Relaxed structures: P-43m Cu3VS4(110) on I-42d CuInS2(110)

2 cells of Cu3VS4(110) on 2 of CuInS2(110), with [1-10] along [1-10]; the film is strained by +3.9% and +2.9% in the plane and −2.1% along its normal. The learned potential PET-MAD placed the film on the substrate, for up to three pairs of terminations. DFT then relaxed up to 6 Å on each side of the interface, with the rest of the substrate held and the rest of the film rigid, and the same atoms of each slab alone.

The interface (60 Cu, 24 In, 96 S and 12 V atoms), relaxed in r2SCAN+rVV10:
192
Lattice="4.4591 6.3681 0 -9.0945 6.3681 0 0 0 60.48" pbc="T T F"
S 1.046 3.769 7.538
S -1.272 10.137 7.538
S -1.075 0.843 7.662
S -3.393 7.211 7.662
Cu -0.854 2.984 8.338
In -5.427 5.997 8.27
In 1.35 5.997 8.27
Cu -3.172 9.352 8.338
Cu -4.719 3.312 9.52
Cu 2.058 3.312 9.52
S -2.435 3.916 9.607
S -4.753 10.284 9.607
In -9.027 6.399 9.687
In -2.251 6.399 9.687
S -6.765 7.344 9.827
S 0.012 7.344 9.827
S -5.639 4.064 11.512
S 1.138 4.064 11.512
In -1.183 3.179 11.622
Cu -5.688 6.367 11.622
Cu 1.089 6.367 11.622
In -3.501 9.547 11.622
S -3.504 7.072 11.747
S 3.273 7.072 11.747
S -6.908 7.072 13.458
S -0.131 7.072 13.458
Cu 0 0 13.571
In -4.547 3.184 13.571
In 2.229 3.184 13.571
Cu -2.318 6.368 13.571
S -2.231 4.072 13.684
S -4.549 10.441 13.684
S -1.072 0.888 15.402
S -3.39 7.256 15.402
Cu -1.159 3.184 15.515
In -5.706 6.368 15.515
In 1.071 6.368 15.515
Cu -3.477 9.552 15.515
S 1.028 3.888 15.628
S -1.29 10.256 15.628
S -2.36 3.888 17.346
S -4.678 10.256 17.346
In 0 0 17.458
Cu -4.547 3.184 17.458
Cu 2.23 3.184 17.458
In -2.318 6.368 17.458
S -6.778 7.256 17.571
S -0.001 7.257 17.571
S -5.619 4.072 19.289
S 1.157 4.073 19.289
In -1.159 3.184 19.402
Cu -5.706 6.368 19.402
Cu 1.071 6.368 19.402
In -3.477 9.552 19.402
S -3.519 7.072 19.515
S 3.257 7.072 19.515
S -6.908 7.072 21.233
S -0.131 7.072 21.233
Cu 0 0 21.345
In -4.547 3.184 21.345
In 2.23 3.184 21.345
Cu -2.318 6.368 21.345
S -2.231 4.072 21.458
S -4.549 10.441 21.458
S -1.072 0.888 23.176
S -3.39 7.256 23.176
Cu -1.159 3.184 23.289
In -5.706 6.368 23.289
In 1.071 6.368 23.289
Cu -3.477 9.552 23.289
S 1.028 3.888 23.402
S -1.29 10.256 23.402
S -2.314 3.913 25.146
S -4.662 10.29 25.108
In 0.02 0.039 25.236
Cu -4.515 3.23 25.235
In -2.307 6.394 25.247
Cu -6.842 9.573 25.227
S -6.755 7.283 25.346
S 0.018 7.286 25.34
S -5.599 4.19 27.027
S 1.247 4.117 27.092
In -3.41 9.556 27.127
In -1.083 3.294 27.23
Cu 1.099 6.4 27.196
Cu -5.801 6.508 27.298
S -3.532 7.093 27.292
S 3.271 7.163 27.284
Cu -8.627 6.44 28.552
In -4.299 3.078 28.78
S -0.113 7.064 29.006
In -6.729 9.385 29.042
Cu -2.314 6.368 29.108
S -4.493 10.597 29.097
S -2.171 4.107 29.317
S -6.679 7.012 29.311
Cu -3.728 9.491 30.836
Cu 0.757 6.319 30.851
S 1.41 4.195 31.112
S -3.183 7.337 31.054
S -1.747 4.195 32.898
V 0.285 4.88 32.91
Cu -1.97 6.486 32.897
S 0.248 7.104 32.877
S -6.291 7.369 32.887
V -4.245 8.047 32.868
S -4.279 10.275 32.861
Cu -6.502 9.659 32.956
S 1.366 4.165 34.69
Cu -5.32 6.492 34.741
Cu 1.467 6.474 34.722
S -3.168 7.338 34.666
Cu -3.069 9.644 34.711
S -0.854 0.983 34.795
Cu -0.784 3.302 34.75
S -5.395 4.167 34.791
V -1.915 1.723 36.583
Cu -4.192 3.31 36.578
S -1.961 3.927 36.594
V -6.458 4.905 36.576
Cu -8.737 6.491 36.578
S -6.502 7.109 36.587
S 0.462 7.367 36.578
S -4.079 10.545 36.568
S -0.842 0.983 38.363
Cu -0.762 3.295 38.431
S -5.389 4.167 38.363
Cu -5.31 6.479 38.431
Cu 1.472 6.477 38.43
Cu -3.075 9.661 38.43
S 1.386 4.163 38.499
S -3.161 7.347 38.499
S -1.763 4.186 40.282
V 0.321 4.913 40.279
Cu -1.95 6.493 40.282
S 0.284 7.12 40.278
S -6.311 7.37 40.282
V -4.226 8.097 40.279
Cu -6.498 9.677 40.282
S -4.263 10.304 40.278
Cu -0.757 3.293 42.128
S 1.387 4.167 42.061
Cu -5.304 6.477 42.128
Cu 1.467 6.479 42.129
S -3.16 7.351 42.061
Cu -3.08 9.663 42.129
S -0.843 0.979 42.197
S -5.39 4.163 42.197
V -1.908 1.729 43.977
Cu -4.18 3.309 43.98
S -1.945 3.936 43.976
V -6.456 4.913 43.977
Cu -8.727 6.493 43.98
S -6.492 7.12 43.976
S 0.466 7.37 43.98
S -4.081 10.554 43.98
S -0.842 0.983 45.759
Cu -0.762 3.295 45.827
S -5.389 4.167 45.759
Cu -5.31 6.479 45.827
Cu 1.472 6.477 45.826
Cu -3.075 9.661 45.826
S 1.386 4.163 45.895
S -3.161 7.347 45.895
S -1.763 4.186 47.677
V 0.321 4.913 47.675
Cu -1.95 6.493 47.678
S 0.284 7.12 47.674
S -6.311 7.37 47.677
V -4.226 8.097 47.675
Cu -6.498 9.677 47.678
S -4.263 10.304 47.674
Cu -0.74 3.265 49.514
S 1.387 4.168 49.459
Cu -5.287 6.449 49.514
S -3.16 7.353 49.459
S -0.877 0.96 49.596
S -5.424 4.144 49.596
Cu 1.423 6.491 49.553
Cu -3.125 9.675 49.553
S -1.943 4.005 51.314
S -6.491 7.189 51.314
V -1.92 1.719 51.392
Cu -4.169 3.338 51.366
V -6.467 4.903 51.392
Cu -8.716 6.522 51.366
S 0.509 7.397 51.439
S -4.038 10.581 51.439
Cu -0.556 3.223 52.803
Cu -5.104 6.407 52.803
S -0.727 1.083 53.158
S -5.274 4.267 53.158

The strained slab of P-43m Cu3VS4(110) alone (36 Cu, 48 S and 12 V atoms), relaxed in r2SCAN+rVV10:
96
Lattice="4.4591 6.3681 0 -9.0945 6.3681 0 0 0 35.84" pbc="T T F"
S 1.693 4.418 6.907
S -2.855 7.601 6.908
Cu 1.758 6.571 7.147
Cu -2.789 9.754 7.147
S -1.53 4.405 8.617
S -6.077 7.589 8.617
V 0.518 5.081 8.675
Cu -1.741 6.697 8.707
S 0.497 7.353 8.74
V -4.03 8.265 8.675
Cu -6.288 9.882 8.706
S -4.049 10.537 8.74
Cu -0.619 3.492 10.493
S 1.548 4.325 10.479
Cu -5.167 6.676 10.493
S -3 7.509 10.479
S -0.669 1.167 10.588
S -5.216 4.352 10.588
Cu 1.661 6.624 10.562
Cu -2.886 9.807 10.562
V -1.728 1.915 12.372
Cu -4.003 3.505 12.371
S -1.77 4.116 12.369
V -6.276 5.099 12.372
Cu -8.551 6.689 12.371
S -6.318 7.3 12.369
S 0.647 7.559 12.381
S -3.9 10.743 12.381
S -0.665 1.17 14.154
Cu -0.585 3.482 14.222
S -5.212 4.354 14.154
Cu -5.132 6.666 14.222
Cu 1.649 6.664 14.221
Cu -2.898 9.848 14.221
S 1.563 4.35 14.29
S -2.984 7.534 14.29
S -1.586 4.373 16.073
V 0.498 5.1 16.07
Cu -1.773 6.68 16.073
S 0.462 7.307 16.069
S -6.134 7.557 16.073
V -4.049 8.284 16.07
Cu -6.321 9.864 16.073
S -4.086 10.491 16.069
Cu -0.58 3.48 17.919
S 1.565 4.354 17.852
Cu -5.127 6.664 17.919
Cu 1.644 6.666 17.92
S -2.983 7.538 17.852
Cu -2.903 9.85 17.92
S -0.666 1.166 17.988
S -5.213 4.35 17.988
V -1.731 1.916 19.768
Cu -4.003 3.496 19.771
S -1.768 4.123 19.767
V -6.279 5.1 19.768
Cu -8.55 6.68 19.771
S -6.315 7.307 19.767
S 0.643 7.557 19.77
S -3.904 10.741 19.77
S -0.665 1.17 21.55
Cu -0.585 3.482 21.618
S -5.212 4.354 21.55
Cu -5.132 6.666 21.618
Cu 1.649 6.664 21.617
Cu -2.898 9.848 21.617
S 1.563 4.35 21.686
S -2.984 7.534 21.686
S -1.586 4.373 23.468
V 0.498 5.1 23.466
Cu -1.773 6.68 23.469
S 0.462 7.307 23.465
S -6.134 7.557 23.468
V -4.049 8.284 23.466
Cu -6.321 9.864 23.469
S -4.086 10.491 23.465
S 1.564 4.356 25.25
S -2.983 7.54 25.25
Cu -0.563 3.452 25.305
Cu -5.11 6.636 25.305
Cu 1.6 6.678 25.344
Cu -2.948 9.862 25.344
S -0.7 1.147 25.387
S -5.247 4.331 25.387
S -1.766 4.192 27.105
S -6.314 7.376 27.105
V -1.743 1.906 27.183
Cu -3.992 3.525 27.157
V -6.29 5.09 27.183
Cu -8.539 6.709 27.157
S 0.687 7.584 27.23
S -3.861 10.768 27.23
Cu -0.379 3.41 28.593
Cu -4.927 6.594 28.593
S -0.55 1.27 28.949
S -5.097 4.454 28.949
